Relaxed structures from a DFT study of Mo on Se's site in free-standing monolayer MoSSe (Janus 2H)

They can include metastable forms and reference structures, such as a clean host or a free molecule. Learned potentials proposed many of the starting structures, and made any amorphous part.

A slab (Mo37S36Se35, charge +2), relaxed in HSE06:
108
Lattice="19.289 0 0 -9.6445 16.7047 0 0 0 19" pbc="T T F"
Se 9.642 1.864 7.75
Se 8.029 4.639 7.743
Se 6.425 7.417 7.743
Se 9.648 7.426 7.746
Se 4.828 10.202 7.75
Se 3.099 1.839 7.827
Se 16.159 1.841 7.806
Se 6.39 1.858 7.767
Se 12.897 1.877 7.78
Se 1.535 4.547 7.827
Se 4.792 4.623 7.761
Se 11.262 4.646 7.754
Se 14.498 4.644 7.8
Se -3.197 7.389 7.798
Se 0 7.396 7.803
Se 3.197 7.388 7.767
Se 12.868 7.423 7.764
Se -4.821 10.209 7.769
Se -1.606 10.198 7.771
Se 1.611 10.198 7.76
Se 8.047 10.214 7.755
Se 11.255 10.216 7.765
Se -6.451 13.025 7.798
Se -3.223 12.998 7.771
Se 0.003 12.994 7.757
Se 3.231 12.996 7.756
Se 6.467 13.014 7.78
Se 9.663 13.017 7.801
Se -4.846 15.79 7.803
Se -1.614 15.784 7.76
Se 1.619 15.788 7.756
Se 4.841 15.787 7.784
Se 8.067 15.856 7.806
Mo -0.535 1.545 7.887
Se -1.533 4.543 7.891
Se -8.085 15.89 7.891
Mo 9.649 0.009 9.435
Mo 8.026 2.789 9.431
Mo 11.254 2.792 9.438
Mo 6.42 5.562 9.431
Mo 9.641 5.569 9.43
Mo 4.821 8.339 9.431
Mo 8.036 8.348 9.43
Mo 11.25 8.351 9.441
Mo 0.008 11.138 9.444
Mo 3.225 11.135 9.435
Mo 6.438 11.134 9.439
Mo -1.602 13.926 9.444
Mo 1.618 13.926 9.436
Mo 3.223 0.015 9.534
Mo 6.429 0.007 9.456
Mo 12.871 0.01 9.45
Mo 1.461 2.699 9.547
Mo 4.785 2.789 9.463
Mo 14.499 2.795 9.498
Mo -3.203 5.547 9.512
Mo 3.201 5.532 9.463
Mo 0.017 5.567 9.534
Mo 12.863 5.568 9.455
Mo -4.821 8.349 9.455
Mo -1.602 8.349 9.471
Mo 1.613 8.347 9.456
Mo -6.432 11.139 9.455
Mo -3.213 11.137 9.451
Mo 9.647 11.139 9.456
Mo -8.05 13.941 9.512
Mo -4.822 13.926 9.471
Mo 4.837 13.925 9.451
Mo 8.063 13.942 9.498
Mo 6.425 16.702 9.521
Mo 19.286 0.002 9.729
Mo -1.606 2.78 9.727
S 9.638 1.867 10.948
S 8.031 4.643 10.946
S 6.43 7.417 10.946
S 4.828 10.197 10.948
S 3.193 1.876 11.015
S 6.422 1.873 10.961
S 12.847 1.872 10.972
S 1.614 4.611 11.015
S 4.825 4.641 10.969
S 11.239 4.644 10.957
S 14.449 4.648 11.005
S -3.222 7.437 10.988
S 3.226 7.409 10.961
S 9.638 7.42 10.951
S 12.851 7.428 10.966
S 0.017 7.46 11
S -4.822 10.208 10.967
S -1.6 10.221 10.97
S 1.622 10.216 10.959
S 8.034 10.194 10.958
S 11.251 10.199 10.966
S -6.422 12.98 10.988
S -3.201 12.992 10.97
S 0.012 12.999 10.955
S 3.221 12.988 10.954
S 6.438 12.973 10.972
S 9.643 12.973 11.005
S -4.782 15.773 11
S -1.593 15.785 10.959
S 1.607 15.784 10.954
S 4.792 15.759 10.983
S 15.998 1.813 11.102
S -1.594 4.725 11.113
S -7.956 15.746 11.114
S 7.962 15.731 11.102
S -0.011 1.849 11.257

A slab (Mo37S36Se35, charge +1, net moment 1 μB), relaxed in HSE06:
108
Lattice="19.289 0 0 -9.6445 16.7047 0 0 0 19" pbc="T T F"
Mo -0.43 1.601 7.768
Se 16.184 1.816 7.836
Se 3.108 1.854 7.842
Se 6.392 1.859 7.787
Se 9.642 1.857 7.773
Se 12.896 1.861 7.803
Se 1.549 4.544 7.84
Se 4.797 4.625 7.783
Se 8.029 4.637 7.763
Se 11.261 4.637 7.767
Se 14.499 4.625 7.803
Se -3.195 7.381 7.797
Se 0.002 7.388 7.812
Se 3.197 7.388 7.787
Se 6.422 7.419 7.763
Se 9.644 7.424 7.758
Se 12.867 7.418 7.768
Se -4.823 10.208 7.772
Se -1.607 10.194 7.781
Se 1.608 10.196 7.78
Se 4.822 10.205 7.773
Se 8.038 10.218 7.768
Se 11.25 10.218 7.768
Se -6.457 13.032 7.797
Se -3.227 12.999 7.781
Se 0 12.992 7.779
Se 3.225 12.996 7.787
Se 6.453 13.021 7.804
Se 9.647 13.028 7.804
Se -4.851 15.797 7.813
Se -1.617 15.782 7.78
Se 1.616 15.782 7.786
Se 4.837 15.785 7.827
Se 8.056 15.889 7.839
Se -1.525 4.515 7.888
Se -8.102 15.918 7.888
Mo 9.644 5.569 9.443
Mo 8.037 8.351 9.443
Mo 11.251 8.352 9.444
Mo 3.216 0.022 9.539
Mo 6.424 0.005 9.472
Mo 9.642 0.004 9.459
Mo 12.86 0.003 9.485
Mo 4.79 2.791 9.483
Mo 8.027 2.787 9.452
Mo 11.254 2.788 9.456
Mo 14.499 2.786 9.507
Mo 3.203 5.534 9.482
Mo 16.089 5.536 9.505
Mo 0.017 5.556 9.536
Mo 6.423 5.564 9.45
Mo 12.866 5.563 9.458
Mo -1.605 8.342 9.475
Mo 1.608 8.344 9.471
Mo 4.819 8.341 9.451
Mo 14.469 8.344 9.453
Mo -3.218 11.134 9.457
Mo 0 11.133 9.46
Mo 3.217 11.131 9.459
Mo 6.434 11.136 9.457
Mo 9.644 11.144 9.458
Mo 12.853 11.143 9.453
Mo -4.83 13.928 9.476
Mo -1.61 13.922 9.46
Mo 1.608 13.921 9.464
Mo 4.826 13.92 9.485
Mo 8.055 13.947 9.509
Mo 11.231 13.952 9.505
Mo 1.491 2.713 9.566
Mo 6.414 16.697 9.565
Mo 19.249 0.033 9.711
Mo 17.693 2.732 9.708
S 3.203 1.869 11.037
S 6.424 1.868 10.98
S 9.638 1.865 10.969
S 12.849 1.874 10.991
S 1.611 4.619 11.035
S 4.827 4.643 10.988
S 8.037 4.644 10.963
S 11.246 4.646 10.967
S 14.457 4.645 11.003
S -3.223 7.423 10.986
S 0.007 7.446 11.007
S 3.221 7.411 10.979
S 6.432 7.421 10.963
S 9.643 7.423 10.959
S 12.855 7.426 10.966
S -4.829 10.205 10.967
S -1.611 10.211 10.977
S 1.611 10.208 10.978
S 4.826 10.197 10.969
S 8.039 10.2 10.968
S 11.251 10.204 10.966
S -6.436 12.986 10.986
S -3.214 12.988 10.977
S -0.003 12.991 10.976
S 3.209 12.979 10.983
S 6.439 12.974 10.993
S 9.645 12.981 11.004
S -4.797 15.771 11.008
S -1.604 15.779 10.978
S 1.594 15.778 10.983
S 4.777 15.751 11.028
S 16.003 1.823 11.116
S -1.598 4.693 11.096
S 7.971 15.732 11.119
S -7.985 15.759 11.098
S -0.01 1.85 11.242

A slab (Mo37S36Se35, net moment 2 μB), relaxed in HSE06:
108
Lattice="19.289 0 0 -9.6445 16.7047 0 0 0 19" pbc="T T F"
Mo -0.099 1.79 7.743
Se 9.639 1.853 7.835
Se 8.027 4.635 7.83
Se 11.257 4.631 7.827
Se -3.197 7.381 7.84
Se 6.42 7.418 7.829
Se 9.64 7.422 7.817
Se 12.864 7.413 7.817
Se -4.826 10.206 7.819
Se -1.61 10.193 7.832
Se 1.604 10.194 7.839
Se 4.817 10.205 7.834
Se 8.032 10.218 7.826
Se 11.244 10.218 7.817
Se -6.457 13.03 7.84
Se -3.229 12.997 7.832
Se -0.006 12.989 7.836
Se 3.215 12.993 7.845
Se -1.621 15.78 7.84
Se 1.608 15.776 7.846
Se 12.884 1.849 7.857
Se 16.165 1.826 7.928
Se 3.114 1.858 7.916
Se 6.394 1.858 7.853
Se -1.519 4.52 7.907
Se 1.559 4.549 7.915
Se 4.799 4.626 7.859
Se 14.492 4.612 7.852
Se 0.003 7.39 7.865
Se 3.199 7.391 7.853
Se 6.436 13.018 7.856
Se 9.633 13.029 7.851
Se -4.849 15.796 7.866
Se 4.83 15.782 7.884
Se -8.094 15.914 7.908
Se 8.057 15.873 7.927
Mo 6.423 0 9.533
Mo 8.03 2.783 9.517
Mo 11.251 2.781 9.516
Mo -3.196 5.534 9.54
Mo 6.426 5.566 9.519
Mo 9.644 5.567 9.503
Mo 12.865 5.562 9.509
Mo -1.61 8.341 9.523
Mo 1.604 8.345 9.532
Mo 4.818 8.346 9.516
Mo 14.467 8.342 9.499
Mo 8.036 8.353 9.503
Mo 11.251 8.352 9.495
Mo -3.222 11.132 9.505
Mo -0.007 11.13 9.515
Mo 3.209 11.13 9.519
Mo 6.427 11.137 9.516
Mo 9.642 11.145 9.509
Mo 12.851 11.142 9.499
Mo -4.832 13.924 9.524
Mo -1.616 13.917 9.516
Mo 1.599 13.915 9.523
Mo 4.813 13.914 9.543
Mo -8.057 13.954 9.54
Mo -0.008 16.703 9.52
Mo 3.204 16.7 9.543
Mo 3.217 0.009 9.589
Mo 4.803 2.787 9.556
Mo 14.477 2.777 9.557
Mo 3.207 5.549 9.555
Mo 0.008 5.564 9.588
Mo 8.037 13.934 9.557
Mo 6.408 16.693 9.612
Mo -0.023 0.055 9.701
Mo -1.572 2.735 9.699
Mo 1.558 2.754 9.675
S 6.434 1.86 11.047
S 9.639 1.858 11.031
S 8.042 4.643 11.027
S 11.25 4.644 11.023
S 14.463 4.644 11.047
S -3.226 7.413 11.028
S 3.22 7.425 11.046
S 6.434 7.427 11.026
S 9.647 7.426 11.014
S 12.857 7.425 11.014
S -4.833 10.202 11.012
S -1.62 10.206 11.028
S 1.602 10.209 11.037
S 4.822 10.202 11.03
S 8.04 10.205 11.022
S 11.251 10.206 11.014
S -6.445 12.988 11.028
S -3.223 12.981 11.028
S -0.012 12.985 11.033
S 3.199 12.977 11.044
S 6.426 12.976 11.05
S 9.646 12.988 11.046
S -1.609 15.771 11.037
S 1.587 15.769 11.044
S 3.239 1.846 11.121
S 16.025 1.833 11.138
S 12.842 1.861 11.051
S 4.831 4.646 11.058
S -1.604 4.667 11.12
S 1.61 4.665 11.12
S -0.005 7.448 11.063
S 4.776 15.75 11.083
S 7.992 15.746 11.139
S -8.01 15.765 11.122
S -4.803 15.76 11.064
S -0.001 1.856 11.257

A slab (Mo37S36Se35, charge +2), relaxed in rev-vdW-DF2:
108
Lattice="19.416 0 0 -9.708 16.8147 0 0 0 19" pbc="T T F"
Se 6.431 1.87 7.736
Se 9.705 1.875 7.718
Se 4.819 4.651 7.735
Se 8.079 4.669 7.713
Se 11.335 4.676 7.725
Se 3.216 7.436 7.736
Se 6.465 7.465 7.713
Se 9.709 7.474 7.716
Se 12.95 7.47 7.736
Se -4.856 10.274 7.739
Se -1.62 10.263 7.741
Se 1.619 10.265 7.728
Se 4.859 10.269 7.719
Se 8.099 10.281 7.725
Se 11.326 10.283 7.736
Se -3.248 13.083 7.741
Se 0.002 13.079 7.727
Se 3.252 13.083 7.725
Se -1.627 15.887 7.728
Se 1.63 15.892 7.725
Se 3.12 1.85 7.801
Se 12.983 1.888 7.751
Se 16.274 1.857 7.79
Se 1.543 4.578 7.8
Se 14.593 4.669 7.777
Se -3.221 7.433 7.771
Se -0.005 7.443 7.774
Se -6.499 13.111 7.771
Se 6.508 13.102 7.752
Se 9.722 13.106 7.777
Se -4.883 15.892 7.774
Se 4.879 15.895 7.761
Se 8.126 15.966 7.791
Mo -0.482 1.587 7.9
Se -1.55 4.569 7.868
Se -8.144 15.993 7.868
Mo 6.47 0.007 9.449
Mo 9.711 0.009 9.428
Mo 12.953 0.011 9.447
Mo 8.077 2.807 9.425
Mo 11.326 2.81 9.433
Mo 6.46 5.598 9.425
Mo 9.702 5.605 9.424
Mo 1.622 8.402 9.449
Mo 4.851 8.394 9.425
Mo 8.087 8.402 9.424
Mo 11.321 8.404 9.436
Mo -3.237 11.209 9.446
Mo 0.006 11.21 9.437
Mo 3.245 11.208 9.428
Mo 6.478 11.206 9.433
Mo -1.615 14.017 9.437
Mo 1.628 14.018 9.43
Mo 4.868 14.015 9.447
Mo 3.244 0.012 9.534
Mo 16.177 -0.001 9.531
Mo 1.469 2.715 9.545
Mo 4.817 2.804 9.461
Mo 14.592 2.807 9.499
Mo 0.014 5.605 9.534
Mo 3.218 5.571 9.461
Mo 12.944 5.604 9.453
Mo 16.191 5.582 9.514
Mo -1.616 8.404 9.467
Mo 14.56 8.402 9.45
Mo 9.707 11.211 9.453
Mo 12.939 11.211 9.45
Mo -8.104 14.034 9.514
Mo -4.856 14.016 9.467
Mo 8.109 14.035 9.5
Mo 19.407 0.001 9.74
Mo 17.795 2.794 9.738
S 3.219 1.884 11.029
S 6.467 1.883 10.974
S 9.699 1.878 10.96
S 12.925 1.883 10.987
S 1.622 4.647 11.029
S 4.856 4.672 10.983
S 8.083 4.673 10.959
S 11.309 4.674 10.971
S 14.54 4.676 11.022
S -3.247 7.488 11.003
S 0.014 7.513 11.013
S 3.246 7.461 10.974
S 6.47 7.466 10.959
S 9.698 7.468 10.963
S 12.932 7.476 10.98
S -4.856 10.274 10.98
S -1.613 10.288 10.982
S 1.631 10.283 10.97
S 4.858 10.263 10.96
S 8.084 10.259 10.971
S 11.322 10.264 10.98
S -6.465 13.062 11.003
S -3.223 13.076 10.982
S 0.01 13.084 10.966
S 3.239 13.072 10.966
S 6.474 13.054 10.988
S 9.702 13.056 11.022
S -4.812 15.873 11.013
S -1.605 15.889 10.97
S 1.614 15.887 10.966
S 4.818 15.86 10.999
S 16.096 1.823 11.126
S -1.606 4.759 11.13
S -8.006 15.847 11.131
S 8.008 15.831 11.127
S -0.013 1.86 11.287

A slab (Mo82S81Se80, charge +2), relaxed in r2SCAN+rVV10:
243
Lattice="29.1328 0 0 -14.5664 25.2298 0 0 0 19" pbc="T T F"
Se 9.685 1.87 7.712
Se 12.939 1.872 7.693
Se 16.191 1.875 7.695
Se 19.443 1.88 7.719
Se 8.065 4.664 7.715
Se 11.316 4.67 7.691
Se 14.565 4.674 7.688
Se 17.813 4.677 7.703
Se 21.063 4.677 7.74
Se 6.453 7.456 7.715
Se 9.699 7.468 7.691
Se 12.943 7.474 7.683
Se 16.187 7.477 7.691
Se 19.431 7.475 7.713
Se 22.674 7.464 7.75
Se -4.848 10.258 7.738
Se 1.613 10.252 7.738
Se 4.844 10.256 7.712
Se 8.084 10.269 7.692
Se 11.326 10.276 7.683
Se 14.566 10.279 7.686
Se 17.806 10.279 7.698
Se 21.046 10.272 7.717
Se -6.473 13.075 7.716
Se -3.237 13.068 7.722
Se -0.001 13.065 7.719
Se 3.235 13.069 7.705
Se 6.472 13.073 7.693
Se 9.712 13.08 7.688
Se 12.95 13.084 7.691
Se 16.186 13.085 7.698
Se 19.422 13.082 7.707
Se -8.098 15.89 7.716
Se -4.86 15.883 7.712
Se -1.62 15.879 7.707
Se 1.62 15.88 7.7
Se 4.861 15.883 7.694
Se 8.101 15.887 7.695
Se 11.338 15.891 7.703
Se 14.57 15.893 7.713
Se 17.8 15.894 7.717
Se -9.725 18.706 7.739
Se -6.486 18.696 7.722
Se -3.243 18.691 7.707
Se 0.001 18.69 7.698
Se 3.246 18.692 7.696
Se 6.49 18.696 7.703
Se 9.731 18.702 7.719
Se 12.964 18.706 7.741
Se -4.871 21.499 7.719
Se -1.622 21.496 7.7
Se 1.626 21.498 7.696
Se 4.875 21.503 7.707
Se 8.122 21.508 7.733
Se -6.5 24.303 7.738
Se -3.249 24.3 7.705
Se 0.001 24.301 7.694
Se 3.251 24.305 7.703
Se 6.502 24.313 7.733
Se 3.106 1.849 7.848
Se 6.417 1.868 7.76
Se 22.714 1.891 7.779
Se 26.003 1.858 7.838
Se 1.536 4.568 7.848
Se 4.809 4.645 7.763
Se 24.317 4.667 7.812
Se -3.217 7.425 7.799
Se -0.005 7.434 7.807
Se 3.208 7.426 7.76
Se -1.618 10.25 7.752
Se 16.182 18.708 7.75
Se -11.363 21.535 7.799
Se -8.117 21.507 7.752
Se 11.376 21.528 7.78
Se 14.582 21.529 7.813
Se -9.75 24.311 7.807
Se 9.744 24.314 7.792
Se 12.992 24.392 7.839
Mo -0.49 1.584 7.95
Se -1.547 4.566 7.918
Se -13.004 24.411 7.918
Mo 9.706 0.006 9.407
Mo 12.947 0.006 9.386
Mo 16.188 0.007 9.386
Mo 19.429 0.01 9.407
Mo 8.075 2.806 9.416
Mo 11.321 2.807 9.387
Mo 14.564 2.808 9.381
Mo 17.805 2.81 9.394
Mo 21.047 2.812 9.432
Mo 6.459 5.598 9.42
Mo 9.702 5.605 9.388
Mo 12.942 5.608 9.377
Mo 16.181 5.609 9.383
Mo 19.421 5.61 9.409
Mo 4.849 8.393 9.416
Mo 8.087 8.403 9.388
Mo 11.324 8.407 9.375
Mo 14.562 8.409 9.376
Mo 17.799 8.41 9.391
Mo 21.037 8.408 9.417
Mo 24.278 8.402 9.449
Mo -3.237 11.208 9.427
Mo 0.003 11.207 9.426
Mo 3.24 11.206 9.407
Mo 6.473 11.204 9.387
Mo 9.709 11.208 9.377
Mo 12.945 11.21 9.376
Mo 16.181 11.211 9.384
Mo 19.418 11.211 9.397
Mo 22.657 11.209 9.413
Mo -4.857 14.014 9.405
Mo -1.617 14.013 9.405
Mo 1.623 14.013 9.397
Mo 4.86 14.013 9.386
Mo 8.095 14.012 9.381
Mo 11.33 14.012 9.383
Mo 14.564 14.013 9.391
Mo 17.8 14.015 9.397
Mo 21.037 14.015 9.402
Mo -6.477 16.82 9.405
Mo -3.237 16.82 9.397
Mo 0.004 16.82 9.39
Mo 3.244 16.82 9.385
Mo 6.481 16.819 9.386
Mo 9.717 16.818 9.395
Mo 12.95 16.817 9.409
Mo 16.182 16.818 9.417
Mo 19.417 16.821 9.413
Mo -8.097 19.625 9.427
Mo -4.857 19.626 9.405
Mo -1.616 19.626 9.39
Mo 1.625 19.627 9.385
Mo 4.866 19.627 9.39
Mo 8.105 19.625 9.407
Mo 11.34 19.625 9.432
Mo 17.797 19.628 9.449
Mo -6.478 22.432 9.426
Mo -3.238 22.432 9.396
Mo 0.004 22.432 9.385
Mo 3.246 22.433 9.39
Mo 6.487 22.434 9.413
Mo 6.468 0.006 9.456
Mo 22.671 0.011 9.454
Mo 4.815 2.804 9.478
Mo 24.311 2.81 9.52
Mo -3.225 5.585 9.535
Mo 3.217 5.571 9.478
Mo 22.662 5.606 9.458
Mo -1.617 8.404 9.476
Mo 1.621 8.402 9.456
Mo 14.568 19.626 9.459
Mo -12.961 22.448 9.535
Mo -9.716 22.431 9.476
Mo 9.727 22.431 9.454
Mo 12.97 22.452 9.521
Mo 3.245 0.012 9.561
Mo 1.467 2.715 9.587
Mo 0.014 5.607 9.561
Mo 11.325 25.227 9.555
Mo 29.129 0 9.778
Mo -1.619 2.8 9.777
S 9.713 1.878 10.924
S 12.947 1.876 10.906
S 16.178 1.875 10.909
S 19.408 1.876 10.932
S 8.097 4.679 10.93
S 11.328 4.677 10.906
S 14.559 4.676 10.903
S 17.789 4.677 10.918
S 6.482 7.476 10.93
S 9.712 7.476 10.907
S 12.943 7.476 10.899
S 16.174 7.477 10.906
S 19.405 7.481 10.929
S 4.865 10.276 10.925
S 8.096 10.275 10.906
S 11.327 10.274 10.899
S 14.559 10.275 10.902
S 17.793 10.278 10.913
S 21.029 10.283 10.931
S -6.478 13.084 10.928
S -3.237 13.09 10.934
S 0.007 13.091 10.931
S 3.247 13.086 10.918
S 6.479 13.077 10.906
S 9.711 13.074 10.903
S 12.944 13.072 10.906
S 16.179 13.073 10.914
S 19.416 13.079 10.921
S -8.093 15.881 10.928
S -4.853 15.887 10.924
S -1.613 15.89 10.919
S 1.626 15.889 10.912
S 4.862 15.884 10.907
S 8.094 15.877 10.909
S 11.326 15.87 10.918
S 14.562 15.868 10.929
S 17.802 15.873 10.932
S -6.467 18.684 10.934
S -3.23 18.691 10.919
S 0.007 18.693 10.91
S 3.243 18.69 10.908
S 6.476 18.683 10.916
S 9.71 18.673 10.933
S -4.844 21.493 10.931
S -1.611 21.497 10.912
S 1.623 21.496 10.908
S 4.856 21.492 10.919
S 8.087 21.48 10.945
S -3.229 24.302 10.918
S 0.002 24.302 10.907
S 3.233 24.301 10.915
S 6.46 24.297 10.945
S 3.227 1.885 11.048
S 6.477 1.885 10.968
S 22.635 1.883 10.986
S 1.627 4.655 11.048
S 4.865 4.678 10.981
S 21.017 4.679 10.956
S 24.25 4.683 11.027
S -3.252 7.498 11.004
S 0.015 7.524 11.017
S 3.252 7.47 10.968
S 22.64 7.487 10.964
S -4.864 10.288 10.951
S -1.619 10.3 10.965
S 1.633 10.294 10.952
S -9.707 18.676 10.951
S 12.942 18.665 10.957
S 16.186 18.666 10.965
S -11.318 21.468 11.004
S -8.074 21.482 10.965
S 11.329 21.464 10.987
S 14.562 21.463 11.028
S -9.662 24.284 11.017
S -6.453 24.3 10.952
S 9.668 24.271 11.001
S 25.81 1.823 11.141
S -1.607 4.767 11.149
S 12.865 24.243 11.142
S -12.86 24.258 11.15
S -0.015 1.86 11.317

A slab (Mo37S36Se35, charge +1, net moment 1 μB), relaxed in rev-vdW-DF2:
108
Lattice="19.416 0 0 -9.708 16.8147 0 0 0 19" pbc="T T F"
Se 9.707 1.871 7.745
Se 8.083 4.669 7.737
Se 11.337 4.669 7.741
Se 6.467 7.468 7.737
Se 9.71 7.474 7.731
Se 12.953 7.466 7.741
Se -4.854 10.276 7.744
Se 4.856 10.273 7.745
Se 8.094 10.287 7.741
Se 11.324 10.288 7.741
Mo -0.412 1.626 7.787
Se 16.288 1.83 7.816
Se 3.127 1.871 7.816
Se 6.435 1.873 7.76
Se 12.983 1.875 7.777
Se 1.566 4.574 7.816
Se 4.83 4.657 7.759
Se 14.598 4.653 7.781
Se -3.213 7.427 7.771
Se 0.004 7.436 7.785
Se 3.222 7.439 7.76
Se -1.617 10.262 7.752
Se 1.619 10.264 7.751
Se -6.501 13.121 7.771
Se -3.248 13.086 7.752
Se 0.001 13.079 7.75
Se 3.247 13.082 7.757
Se 6.497 13.109 7.777
Se 9.71 13.119 7.781
Se -4.884 15.903 7.786
Se -1.628 15.888 7.751
Se 1.627 15.888 7.758
Se 4.869 15.889 7.799
Se 8.11 15.992 7.817
Se -1.529 4.543 7.863
Se -8.157 16.023 7.863
Mo 8.081 2.807 9.449
Mo 6.468 5.603 9.449
Mo 9.709 5.606 9.441
Mo 4.853 8.398 9.449
Mo 8.092 8.408 9.441
Mo 11.327 8.408 9.441
Mo 3.237 0.024 9.537
Mo 6.468 0.007 9.468
Mo 9.706 0.005 9.455
Mo 12.944 0.004 9.482
Mo 4.825 2.808 9.484
Mo 11.329 2.807 9.454
Mo 14.595 2.8 9.51
Mo -3.215 5.572 9.507
Mo 0.022 5.594 9.536
Mo 3.227 5.577 9.483
Mo 12.952 5.6 9.457
Mo -4.85 8.4 9.45
Mo -1.614 8.398 9.472
Mo 1.622 8.401 9.468
Mo -6.477 11.217 9.45
Mo -3.238 11.209 9.452
Mo 0.001 11.206 9.455
Mo 3.239 11.205 9.455
Mo 6.477 11.21 9.454
Mo 9.708 11.219 9.457
Mo -8.108 14.048 9.507
Mo -4.86 14.021 9.472
Mo -1.62 14.015 9.455
Mo 1.619 14.013 9.459
Mo 4.857 14.011 9.483
Mo 8.104 14.042 9.511
Mo 1.507 2.738 9.568
Mo 6.453 16.803 9.567
Mo 19.378 0.038 9.715
Mo 17.813 2.751 9.713
S 6.47 1.88 10.997
S 9.702 1.878 10.983
S 12.931 1.884 11.009
S 4.863 4.676 11.006
S 8.092 4.676 10.979
S 11.321 4.677 10.983
S 14.554 4.676 11.022
S -3.243 7.474 11.001
S 0.01 7.498 11.021
S 3.245 7.465 10.996
S 6.477 7.472 10.979
S 9.709 7.474 10.974
S 12.941 7.476 10.981
S -4.859 10.273 10.98
S -1.621 10.279 10.991
S 1.623 10.277 10.991
S 4.859 10.266 10.983
S 8.093 10.268 10.983
S 11.327 10.272 10.981
S -6.475 13.072 11.001
S -3.234 13.074 10.991
S -0.002 13.077 10.989
S 3.23 13.065 10.997
S 6.479 13.058 11.009
S 9.709 13.068 11.022
S -4.827 15.876 11.022
S -1.614 15.884 10.992
S 1.603 15.882 10.997
S 4.805 15.852 11.045
S 16.108 1.832 11.135
S 3.229 1.882 11.056
S -1.604 4.728 11.114
S 1.627 4.658 11.055
S 8.021 15.835 11.136
S -8.033 15.863 11.114
S -0.005 1.865 11.269
